Relaxed structures from a DFT study of randomly placed interstitial H atoms in NiAl (Pm-3m); 11.8 per 100 lattice sites

They can include metastable forms, forms that only their symmetry keeps from distorting, and reference structures, such as a clean host or a free molecule. Many lattices were held, and may come from another functional. Learned potentials proposed many of the starting structures, and made any amorphous part.

A periodic cell (106 Al, 25 H and 106 Ni atoms), relaxed in PBEsol with the lattice free:
237
Lattice="0.0004 -11.5856 5.7849 2.895 -5.7864 -11.5568 14.4821 2.8947 2.8903" pbc="T T T"
Al 4.334 -7.232 -10.121
Al 10.135 -4.36 -10.097
Ni 8.653 -5.792 -8.811
Ni 2.92 -8.689 -8.679
Ni 5.63 -8.695 -8.675
H 7.217 -8.699 -8.673
Ni 2.894 -5.783 -8.662
Ni 11.56 -5.776 -8.66
Ni 5.789 -5.796 -8.642
Al 4.356 -12.989 -7.225
Al 7.212 -10.168 -7.204
Al 4.321 -10.142 -7.206
Al 4.322 -7.218 -7.215
Al 7.177 -7.227 -7.222
Al 10.156 -7.216 -7.241
Al 13.042 -7.18 -7.231
H 8.68 -5.778 -7.23
Al 4.332 -4.366 -7.207
Al 7.202 -4.351 -7.188
Al 13.022 -4.361 -7.232
Al 15.963 -4.367 -7.233
Al 10.178 -4.331 -7.192
Ni 11.593 -11.556 -5.91
Ni 14.496 -2.917 -5.932
Ni 2.78 -14.471 -5.759
Ni 5.933 -14.473 -5.779
Ni 5.761 -11.577 -5.79
Ni 2.932 -8.669 -5.763
Ni 5.757 -8.677 -5.794
Ni 8.48 -8.665 -5.792
H 10.034 -8.678 -5.794
Ni 11.592 -8.716 -5.772
H 13.149 -8.689 -5.809
Ni 14.7 -8.684 -5.775
Ni 2.869 -5.803 -5.792
Ni 5.778 -5.799 -5.782
Ni 11.58 -5.834 -5.78
Ni 14.502 -5.791 -5.779
Ni 2.918 -2.888 -5.776
Ni 5.76 -2.914 -5.794
Ni 8.677 -2.925 -5.765
Ni 11.608 -2.886 -5.757
Ni 2.902 -11.582 -5.739
Ni 8.714 -11.561 -5.746
H 4.356 -14.487 -5.613
Ni 8.695 -5.819 -5.647
Al 7.216 -15.963 -4.351
Al 4.338 -4.381 -4.366
Al 10.139 -4.351 -4.361
Al 13.031 -4.363 -4.39
Al 15.981 -4.364 -4.361
H 14.528 -2.9 -4.352
Al 10.114 -1.48 -4.379
Al 4.344 -16.008 -4.316
H 8.673 -14.502 -4.325
Al 4.367 -12.96 -4.336
Al 7.228 -12.977 -4.345
Al 10.122 -13.025 -4.316
Al 13.039 -13.049 -4.274
H 11.595 -11.599 -4.309
Al 4.354 -10.106 -4.332
Al 7.181 -10.138 -4.346
Al 10.113 -10.14 -4.307
Al 13.077 -10.125 -4.274
Al 15.949 -10.111 -4.294
Al 4.343 -7.223 -4.325
Al 7.175 -7.216 -4.316
Al 10.144 -7.22 -4.299
Al 13.062 -7.222 -4.329
Al 15.983 -7.219 -4.325
Al 7.213 -4.365 -4.35
Al 1.476 -4.35 -4.346
Al 13.068 -1.443 -4.344
Al 15.955 -1.435 -4.326
H 4.345 -14.482 -3.041
Ni 5.769 -2.909 -3.024
Ni 2.762 -14.459 -2.928
Ni 5.928 -14.482 -2.901
Ni 11.558 -14.476 -2.887
Ni 14.51 -14.509 -2.87
Ni 3.048 -11.585 -2.855
Ni 5.799 -11.569 -2.873
Ni 14.477 -11.581 -2.881
H 8.631 -10.13 -2.871
Ni 2.9 -8.677 -2.891
Ni 5.789 -8.681 -2.893
Ni 11.597 -8.69 -2.928
Ni 14.497 -8.632 -2.891
Ni 8.65 -8.546 -2.9
Ni 2.894 -5.773 -2.892
Ni 5.783 -5.77 -2.884
Ni 8.681 -5.787 -2.877
H 13.035 -5.778 -2.87
Ni 14.632 -5.757 -2.897
H 1.459 -2.919 -2.882
Ni 3.059 -2.915 -2.885
Ni 8.514 -2.888 -2.903
H 10.128 -2.92 -2.926
Ni 11.745 -2.913 -2.894
Ni 8.675 -11.722 -2.831
Ni 11.442 -5.764 -2.843
Ni 14.511 -2.928 -2.762
Ni 8.667 -14.516 -2.727
Ni 11.584 -11.572 -2.714
Al 13.051 -13.059 -1.452
Al 1.464 -10.069 -1.499
Al 4.388 -10.094 -1.457
Al 15.894 -10.114 -1.46
Al 1.466 -7.216 -1.473
Al 4.356 -7.225 -1.462
Al 15.958 -7.221 -1.458
H 11.49 -0.028 -1.45
Al 10.144 -13.079 -1.418
Al 4.376 -13.044 -1.423
Al 7.205 -13.038 -1.402
Al 15.925 -13.049 -1.443
Al 7.186 -10.09 -1.422
Al 10.143 -10.079 -1.431
Al 13.056 -10.109 -1.447
Al 10.131 -7.267 -1.441
Al 13.032 -7.262 -1.445
Al 7.189 -7.233 -1.438
Al 1.472 -4.367 -1.417
Al 4.328 -4.386 -1.421
Al 7.223 -4.367 -1.433
Al 10.081 -4.346 -1.44
Al 13.08 -4.336 -1.412
Al 15.973 -4.342 -1.41
H 5.766 -2.919 -1.424
Al 10.101 -1.48 -1.45
Al 1.47 -1.446 -1.417
Al 4.331 -1.425 -1.422
Al 7.223 -1.44 -1.423
Al 13.064 -1.449 -1.442
H 1.463 -11.46 -0.134
Ni 11.563 -2.905 -0.149
Ni 5.776 -11.559 0.009
H 10.126 -11.574 -0.021
Ni 11.728 -11.593 -0.004
Ni 14.494 -11.59 -0.002
Ni 3.043 -11.538 -0.028
Ni 8.529 -11.537 -0.022
H 1.462 -8.783 0.034
Ni 3.043 -8.687 0.022
Ni 5.766 -8.657 0.032
Ni 8.673 -8.67 -0.005
Ni 11.589 -8.676 0.006
Ni 14.362 -8.682 0.036
Ni 2.9 -5.842 0.005
Ni 5.772 -5.785 0.011
Ni 8.539 -5.822 0.016
H 10.131 -5.825 0.018
Ni 11.721 -5.76 -0.009
Ni 14.499 -5.806 -0.012
Ni 2.898 -2.901 -0.002
Ni 8.688 -2.893 -0.015
Ni 14.508 -2.867 0.019
Ni 0.014 0 -0.003
Ni 2.874 0.01 -0.014
Ni 5.794 -0.008 -0.003
Ni 14.337 0.036 0.005
H 15.944 -8.713 0.126
Ni 8.745 0.029 0.124
Ni 5.781 -2.91 0.167
Ni 11.577 0.006 0.152
Al 1.48 -13.05 1.427
Al 4.357 -13.017 1.431
Al 7.202 -13.025 1.418
Al 7.184 -10.11 1.449
Al 10.143 -10.091 1.415
Al 13 -7.227 1.432
Al 1.439 -4.368 1.424
Al 4.309 -4.377 1.435
Al 13.075 -4.335 1.438
H 11.608 -2.888 1.439
Al 7.267 -1.451 1.444
Al 4.299 -1.432 1.419
Al 15.919 -10.203 1.475
Al 1.503 -10.141 1.499
Al 4.371 -10.133 1.494
Al 13.038 -10.146 1.452
Al 10.148 -7.252 1.455
Al 1.464 -7.21 1.465
Al 4.344 -7.219 1.476
Al 7.198 -7.238 1.459
Al 7.253 -4.352 1.465
Al 10.1 -4.334 1.464
Al 10.113 -1.455 1.483
Al 13.072 -1.449 1.474
Al 13.044 1.445 1.498
Al 10.146 1.455 1.516
Ni 8.71 -11.564 2.737
Ni 11.539 -11.613 2.739
Ni 8.679 -8.695 2.77
Ni 11.597 -5.755 2.849
Ni 2.9 -11.624 2.883
Ni 5.785 -11.623 2.926
Ni 14.487 -11.599 2.916
Ni 2.897 -8.663 2.916
Ni 5.758 -8.661 2.908
Ni 11.595 -8.703 2.891
Ni 14.364 -8.654 2.876
Ni 0.005 -5.796 2.892
Ni 2.884 -5.76 2.897
Ni 5.757 -5.761 2.882
Ni 8.697 -5.831 2.872
Ni 14.363 -5.811 2.894
Ni 5.916 -2.885 2.91
Ni 8.705 -2.89 2.933
Ni 14.512 -2.921 2.862
Ni 11.609 -0.023 2.901
Ni 14.531 -0.001 2.874
Ni 11.583 -2.868 3.034
H 8.768 -11.445 4.325
Al 1.482 -10.154 4.346
Al 4.338 -10.16 4.313
Al 7.169 -10.158 4.315
Al 10.176 -10.09 4.322
Al 13.038 -10.142 4.308
H 8.639 -8.799 4.35
Al 4.341 -7.197 4.323
Al 7.212 -7.204 4.306
Al 10.148 -7.225 4.297
Al 12.99 -7.231 4.288
Al 7.226 -4.381 4.296
Al 10.149 -4.373 4.287
Al 13.068 -4.338 4.321
Al 13.09 -1.422 4.325
Ni 5.795 -8.67 5.638
Ni 11.466 -8.676 5.805
Ni 14.634 -8.71 5.765
H 13.053 -8.547 5.786
H 13.043 -5.935 5.799
Ni 11.45 -5.805 5.801
Ni 14.634 -5.806 5.813
Ni 8.663 -8.698 5.937
Al 13.026 -7.258 7.304

A periodic cell (106 Al, 25 H and 106 Ni atoms), relaxed in PBEsol with the lattice free:
237
Lattice="-2.8897 5.7723 -11.6232 2.8864 -11.5274 -5.8022 -14.4517 -2.8872 0.0004" pbc="T T T"
Ni 0.005 -5.787 -17.285
Al -10.14 -7.195 -15.993
Al -7.18 -7.23 -15.996
Al -4.325 -7.213 -15.994
Al -13.018 -7.143 -16.001
Al -4.305 -4.365 -15.989
Al -1.438 -4.309 -15.978
Al -7.155 -4.314 -15.941
H -8.699 -5.468 -15.834
H -13.115 -8.627 -14.553
Ni -2.896 -5.752 -14.558
Ni -11.573 -8.63 -14.52
H -10.026 -8.642 -14.534
Ni -8.488 -8.638 -14.538
Ni -5.775 -5.919 -14.491
Ni -14.451 -5.753 -14.529
Ni -11.568 -5.805 -14.507
Ni -0.196 -5.812 -14.517
H -5.766 -4.327 -14.474
Ni -14.446 -2.865 -14.535
Ni -11.579 -2.849 -14.506
Ni -5.761 -2.718 -14.53
Ni -8.653 -2.89 -14.377
Ni -2.899 -2.864 -14.386
Ni -8.692 -5.757 -14.318
Al -4.305 -7.253 -13.102
Al -1.484 -7.229 -13.067
Al -12.995 -4.32 -13.1
Al -4.305 -4.334 -13.082
Al -1.439 -4.33 -13.08
Al -15.889 -1.393 -13.118
Al -13.026 -1.436 -13.096
Al -4.312 -1.365 -13.075
Al -1.424 -1.401 -13.144
H -11.563 0.027 -13.068
Al -7.213 1.464 -13.05
Al -4.335 1.478 -13.071
Al -13.016 -10.105 -13.032
Al -10.128 -10.094 -13.033
Al -13.029 -7.186 -13.049
Al -10.14 -7.185 -13.003
Al -7.231 -7.223 -13.03
Al -10.166 -4.313 -13.032
Al -7.237 -4.324 -13.012
Al -10.127 -1.464 -13.038
Al -7.236 -1.414 -13.034
Ni -5.726 -2.842 -11.766
Ni -11.568 -8.665 -11.653
Ni -2.91 -5.798 -11.732
Ni -8.684 0.024 -11.652
Ni -5.777 -8.814 -11.584
Ni -8.688 -8.668 -11.629
Ni -2.887 -8.634 -11.617
H -5.782 -7.225 -11.63
Ni -14.47 -5.893 -11.597
Ni -8.691 -5.789 -11.59
Ni -0.007 -5.782 -11.621
Ni -11.602 -5.744 -11.595
Ni -5.73 -5.63 -11.606
H -14.574 -4.314 -11.62
Ni -2.872 -2.999 -11.602
Ni -11.616 -2.858 -11.627
Ni -8.67 -2.879 -11.607
Ni -14.477 -2.734 -11.639
H -2.754 -1.41 -11.633
Ni -14.422 -0.014 -11.644
Ni -5.768 -0.008 -11.612
Ni -2.844 0.172 -11.618
Ni -14.501 2.877 -11.6
Ni -11.566 2.916 -11.629
Ni -8.631 2.884 -11.627
Ni -5.806 2.87 -11.612
Ni -2.898 2.891 -11.63
Ni 0.013 -8.681 -11.467
Ni -11.562 0.002 -11.492
Al -12.975 -10.101 -10.157
Al -4.283 -10.093 -10.178
Al -12.99 -7.253 -10.199
Al -7.257 -7.252 -10.153
Al -10.14 -7.235 -10.194
Al -4.339 -7.249 -10.155
Al -1.419 -7.228 -10.176
Al -12.996 -4.283 -10.172
Al -10.149 -4.31 -10.215
Al -7.24 -4.335 -10.202
Al -1.438 -4.337 -10.154
H -5.791 -2.849 -10.165
Al -10.113 -1.443 -10.188
Al -7.247 -1.393 -10.192
Al -15.876 1.394 -10.2
Al -13.027 1.445 -10.214
Al -7.226 1.431 -10.175
Al -4.357 1.443 -10.179
Al -10.071 1.454 -10.202
Al -4.386 4.295 -10.195
Al -10.146 -10.083 -10.143
Al -7.279 -10.056 -10.133
H -2.87 -5.792 -10.133
Al -4.313 -4.299 -10.136
Al -15.869 -1.41 -10.141
Al -13.027 -1.445 -10.144
Al -4.317 -1.402 -10.148
Al -1.46 -1.4 -10.105
Ni -5.772 -5.766 -8.865
Ni -8.669 -2.909 -8.88
Ni -11.581 0.033 -8.851
Ni -2.893 2.895 -8.85
Ni -2.864 -8.633 -8.821
Ni -11.556 -11.529 -8.677
Ni -8.67 -11.543 -8.703
Ni -5.759 -11.54 -8.744
Ni -5.767 -8.675 -8.696
Ni -0.013 -8.665 -8.703
Ni -11.565 -8.634 -8.71
Ni -8.746 -8.628 -8.706
Ni 0.012 -5.899 -8.717
Ni -11.723 -5.786 -8.723
H -10.134 -5.783 -8.749
Ni -8.542 -5.761 -8.703
Ni -14.44 -5.62 -8.72
H 0.014 -4.319 -8.686
Ni -14.447 -2.891 -8.708
Ni -11.54 -2.884 -8.715
Ni -2.865 -2.884 -8.739
Ni -14.445 0.036 -8.686
Ni -8.674 0.008 -8.724
Ni -5.777 -0.011 -8.749
Ni -2.896 0.027 -8.707
Ni -8.648 2.884 -8.724
Ni -5.779 2.86 -8.731
Ni -5.81 -2.906 -8.573
Ni -2.889 -5.765 -8.541
Al -12.975 -10.081 -7.261
Al -10.134 -10.092 -7.253
Al -7.304 -10.054 -7.282
Al -4.305 -10.093 -7.267
Al 1.454 -10.072 -7.253
Al -7.262 -7.245 -7.262
H -5.781 -5.779 -7.26
Al -10.136 -4.343 -7.268
H -8.661 -2.88 -7.279
Al -13.047 -1.457 -7.28
Al -10.118 -1.439 -7.33
Al -7.186 -1.412 -7.283
Al -4.328 -1.443 -7.278
Al -1.445 -1.434 -7.258
H -11.572 0.005 -7.261
Al -7.188 1.434 -7.295
Al -4.382 1.42 -7.282
Al -1.407 1.428 -7.278
Al -10.097 1.457 -7.287
H -2.91 2.849 -7.259
Al -10.118 -12.932 -7.227
H -5.946 -11.551 -7.237
Al -1.436 -10.127 -7.248
H -2.858 -8.645 -7.221
Al -12.985 -7.225 -7.219
Al -10.134 -7.227 -7.235
Al -4.343 -7.214 -7.242
Al -1.42 -7.176 -7.231
Al -13.014 -4.307 -7.246
Al -7.233 -4.333 -7.226
Al -4.307 -4.285 -7.234
Al -1.454 -4.304 -7.214
Ni -11.544 -2.847 -5.962
Ni -8.675 -0.017 -6.027
Ni -2.895 0.017 -5.953
Ni -5.793 -8.684 -5.949
Ni 0.005 -8.629 -5.947
Ni -11.588 -11.517 -5.803
Ni -8.659 -11.499 -5.82
Ni -2.918 -11.523 -5.812
Ni 0.024 -11.532 -5.808
Ni -11.55 -8.656 -5.786
Ni -8.706 -8.656 -5.793
Ni -11.553 -5.756 -5.814
Ni -8.683 -5.764 -5.847
Ni -2.919 -5.76 -5.803
Ni 0.034 -5.742 -5.803
Ni -14.455 -2.895 -5.787
Ni -5.791 -2.888 -5.839
Ni 0.012 -2.896 -5.836
Ni -2.879 -2.844 -5.805
Ni -14.454 -0.004 -5.828
Ni -5.757 -0.019 -5.796
Ni -5.771 -11.507 -5.73
Ni -5.793 -5.782 -5.654
Ni -8.695 -2.837 -5.673
Ni -11.568 -0.014 -5.66
Ni -2.846 -8.646 -5.625
H -8.637 -0.005 -4.484
H 0.025 -8.62 -4.354
Al -12.993 -7.187 -4.352
Al -10.136 -7.209 -4.37
Al -7.281 -7.223 -4.37
Al 1.475 -7.169 -4.357
Al -1.414 -7.139 -4.367
Al -13.02 -4.378 -4.376
Al -10.113 -4.338 -4.368
Al -7.237 -4.29 -4.352
Al -4.324 -4.284 -4.381
Al -1.421 -4.292 -4.38
H -11.604 -2.905 -4.369
Al -7.163 -1.475 -4.351
Al -4.355 -1.465 -4.355
Al -1.429 -1.48 -4.369
Al -13.045 -1.415 -4.355
H -2.879 -0.018 -4.357
Al -4.352 1.421 -4.354
Al -10.131 -10.095 -4.341
Al -7.35 -10.068 -4.311
H -5.806 -8.772 -4.349
Al -4.336 -7.19 -4.348
Al -10.138 -1.449 -4.332
Al -1.412 1.46 -4.345
Ni -8.685 -5.76 -3.034
Ni -14.442 -2.908 -3.048
Ni -5.947 -5.787 -2.899
Ni -11.525 -5.741 -2.916
H -4.352 -5.726 -2.87
Ni -2.759 -5.707 -2.925
Ni 0.016 -5.734 -2.924
Ni -8.691 -2.858 -2.892
Ni -5.736 -2.909 -2.909
Ni -2.902 -2.892 -2.922
Ni -0.01 -2.877 -2.889
Ni -5.786 -0.003 -2.893
Ni -11.626 -2.898 -2.774
Ni -2.863 -0.02 -2.765
H -14.458 -2.902 -1.456
Al -7.181 -1.485 -1.455
Al -13 -4.374 -1.437
Al -10.131 -4.295 -1.439
Al -7.218 -4.275 -1.443
Al -10.166 -1.485 -1.428
Al -4.34 -1.452 -1.443
Al -1.464 -1.491 -1.437

A periodic cell (106 Al, 25 H and 106 Ni atoms), relaxed in PBEsol with the lattice free:
237
Lattice="-0.0022 -5.7688 11.5961 -8.6584 8.6643 5.8053 -11.5401 -8.6611 -2.9008" pbc="T T T"
Al -10.109 -7.251 -1.478
Al -12.958 -7.219 -1.451
Ni -11.565 -8.68 -0.001
Ni -11.498 -5.906 0.027
Ni -8.691 -5.91 -0.029
Ni -14.398 -5.783 -0.009
H -8.788 -4.336 -0.023
Ni -5.783 -2.933 -0.001
Ni -8.617 -2.764 -0.017
Ni -0.02 -0.002 0.008
H -11.38 -4.321 0.084
Al -12.987 -7.255 1.441
Al -15.873 -4.325 1.392
Al -13.037 -4.327 1.398
Al -4.335 -1.509 1.437
Al -1.461 -1.451 1.433
H -2.896 -0.008 1.438
Al -4.346 1.472 1.446
Al -10.082 -7.256 1.474
Al -10.051 -4.335 1.514
Al -7.174 -4.338 1.481
Al -4.339 -4.32 1.472
Al -10.05 -1.466 1.477
Al -7.16 -1.488 1.458
Al -13.05 -1.436 1.461
Ni -11.523 0.036 2.749
H -11.686 -4.33 2.817
Ni -5.746 -0.003 2.765
Ni -11.554 -8.669 2.894
Ni -8.606 -8.664 2.918
Ni -14.423 -5.899 2.899
Ni -11.587 -5.908 2.898
Ni -5.76 -5.771 2.911
Ni -8.65 -5.739 2.931
H -14.435 -4.325 2.915
Ni -8.622 -2.926 2.908
Ni -5.754 -2.892 2.943
Ni -2.879 -2.881 2.917
Ni -17.313 -2.753 2.925
Ni -14.49 -2.755 2.922
Ni -11.58 -2.747 2.899
Ni -8.617 -0.135 2.896
Ni -17.317 0.021 2.891
Ni -14.442 0.007 2.898
H -8.607 1.457 2.869
Ni -5.78 2.861 2.948
Ni -8.679 3.056 2.908
Ni -11.54 -11.542 3.035
Ni -2.917 -0.021 3.027
Al -13 -10.099 4.337
Al -10.109 -10.094 4.324
Al -10.084 -7.229 4.275
Al -13.023 -1.422 4.349
Al -15.879 1.462 4.331
Al -13.061 1.476 4.337
Al -4.31 1.455 4.339
Al -7.184 4.346 4.317
Al -13.01 -7.255 4.356
Al -7.204 -7.192 4.35
Al -15.867 -4.301 4.419
Al -13.016 -4.327 4.405
Al -10.066 -4.309 4.351
Al -7.185 -4.322 4.368
Al -4.327 -4.337 4.363
Al -10.059 -1.454 4.354
Al -7.214 -1.489 4.373
Al -4.306 -1.498 4.373
Al -18.735 -1.383 4.373
Al -15.902 -1.408 4.377
Al -1.46 -1.439 4.365
H -5.757 -0.05 4.351
H -11.567 0.121 4.352
Al -10.061 1.424 4.363
Al -7.2 1.432 4.36
H -11.562 2.771 4.358
Al -13.009 4.354 4.351
Al -10.128 4.367 4.363
Ni -11.551 -2.854 5.645
Ni -14.437 0.033 5.672
Ni -11.543 -11.558 5.784
Ni -11.525 -8.784 5.796
Ni -8.681 -8.81 5.806
Ni -14.399 -8.685 5.827
H -11.407 -7.203 5.774
H -8.774 -7.228 5.798
Ni -14.423 -5.784 5.807
Ni -5.779 -5.796 5.79
Ni -11.515 -5.625 5.827
Ni -8.662 -5.65 5.826
Ni -17.341 -2.873 5.825
Ni -14.427 -2.852 5.826
Ni -8.65 -2.871 5.828
Ni -5.755 -2.869 5.805
Ni -2.862 -2.91 5.803
Ni -17.287 0.035 5.826
Ni -8.642 -0.007 5.783
Ni -2.913 -0.011 5.787
Ni -5.753 2.748 5.82
Ni -8.659 2.761 5.789
Ni -14.444 2.905 5.815
H -8.536 4.337 5.816
H -5.812 4.33 5.801
Ni -11.555 5.742 5.802
Ni -8.614 5.923 5.804
Ni -11.58 0.015 5.943
Ni -5.759 -0.009 5.941
Ni -11.527 2.905 5.937
Al -12.952 -10.125 7.234
Al -15.844 -7.221 7.228
Al -4.318 -7.216 7.241
H -17.311 -5.767 7.239
Al -1.441 -4.37 7.241
Al -15.84 -4.307 7.241
Al -7.158 -4.318 7.239
Al -4.339 -4.349 7.223
H -11.543 -2.86 7.247
Al -18.746 -1.387 7.245
Al -15.893 -1.438 7.242
Al -10.113 -10.131 7.28
Al -13.009 -7.215 7.251
Al -10.095 -7.236 7.304
Al -7.175 -7.226 7.259
Al -13.043 -4.323 7.261
Al -10.09 -4.304 7.251
Al -4.315 -1.451 7.254
Al -13.006 -1.437 7.273
Al -10.08 -1.4 7.252
Al -7.201 -1.438 7.26
H -14.453 0.049 7.259
Al -10.089 1.436 7.292
Al -7.25 1.417 7.278
Al -4.287 1.407 7.278
Al -15.892 1.491 7.276
Al -12.995 1.492 7.281
Al -10.124 4.342 7.286
Al -7.219 4.335 7.309
Ni -17.343 -2.9 8.545
Ni -8.655 -2.888 8.569
Ni -2.887 -2.912 8.551
Ni -5.761 2.86 8.553
Ni -8.666 5.816 8.559
Ni -11.568 -11.563 8.685
Ni -8.655 -11.557 8.706
Ni -14.302 -8.717 8.688
Ni -11.552 -8.663 8.684
Ni -8.64 -8.655 8.687
Ni -5.746 -8.661 8.663
Ni -14.463 -5.785 8.693
Ni -11.686 -5.755 8.708
Ni -8.501 -5.764 8.711
Ni -5.74 -5.795 8.688
Ni -2.918 -5.762 8.71
Ni -5.753 -2.882 8.694
Ni -14.441 -2.833 8.687
Ni -11.585 0.004 8.686
Ni -8.668 -0.016 8.716
Ni -5.754 0.027 8.714
Ni -11.555 2.899 8.706
Ni -8.675 2.908 8.722
Ni -17.289 -5.764 8.826
H -10.091 -5.757 8.848
Ni -11.535 -2.879 8.845
Ni -14.432 0.018 8.848
Al -10.105 -10.119 10.062
Al -7.19 -10.106 10.117
Al -10.085 -7.301 10.113
Al -13.019 -7.24 10.125
Al -7.149 -7.242 10.126
Al -4.331 -7.25 10.134
Al -1.41 -4.357 10.122
Al -15.857 -4.3 10.133
Al -13.05 -4.282 10.131
Al -7.127 -4.325 10.14
Al -4.36 -4.339 10.125
H -17.325 -2.887 10.136
H -2.868 -2.925 10.142
Al -7.182 -1.427 10.116
Al -4.339 -1.438 10.11
Al -10.127 1.462 10.133
Al -7.251 1.453 10.114
Al -7.242 4.322 10.142
Al -12.97 -10.112 10.152
Al -15.885 -7.212 10.173
Al -18.796 -4.357 10.167
Al -10.075 -4.262 10.155
H -8.603 -2.853 10.159
Al -15.851 -1.432 10.167
Al -12.99 -1.421 10.193
Al -10.142 -1.395 10.152
Al -12.974 1.464 10.17
Al -10.134 4.307 10.162
H -8.689 5.783 10.152
H -9.978 -5.788 11.362
Ni -2.915 -5.761 11.447
Ni -8.671 0.005 11.459
Ni -14.433 -8.658 11.572
Ni -11.548 -8.51 11.644
Ni -11.521 -5.783 11.569
Ni -8.446 -5.759 11.593
Ni -5.724 -5.801 11.607
Ni -17.312 -5.706 11.599
Ni -14.623 -5.748 11.622
H -13.078 -5.746 11.577
Ni -14.449 -2.875 11.598
Ni -11.558 -2.914 11.584
Ni -5.733 -2.839 11.552
Ni -14.436 0.032 11.609
Ni -11.527 0.046 11.606
H -4.343 -0.003 11.616
Ni -5.926 0.05 11.59
Ni -11.558 2.882 11.604
Ni -8.662 2.875 11.573
Ni -17.32 -2.879 11.736
Ni -8.63 -2.859 11.748
Ni -2.903 -2.876 11.732
Al -15.912 -7.203 13.037
Al -10.078 -4.307 13.031
Al -7.14 -4.3 13.022
Al -12.989 -1.423 13.025
Al -10.15 -1.418 13.025
Al -18.783 -4.333 13.062
Al -15.883 -4.299 13.087
Al -13.039 -4.285 13.051
Al -4.347 -1.457 13.086
Al -15.852 -1.435 13.07
Al -7.166 -1.442 13.058
H -8.677 0.034 13.05
Al -10.134 1.483 13.055
Al -7.217 1.487 13.077
Ni -11.542 -2.91 14.368
Ni -14.42 -2.854 14.498
Ni -11.555 -0.007 14.495
Ni -5.773 0.001 14.475
Ni -8.665 2.864 14.489
Ni -8.658 0.031 14.644
Al -10.131 1.458 15.943
Al -7.197 1.503 15.934
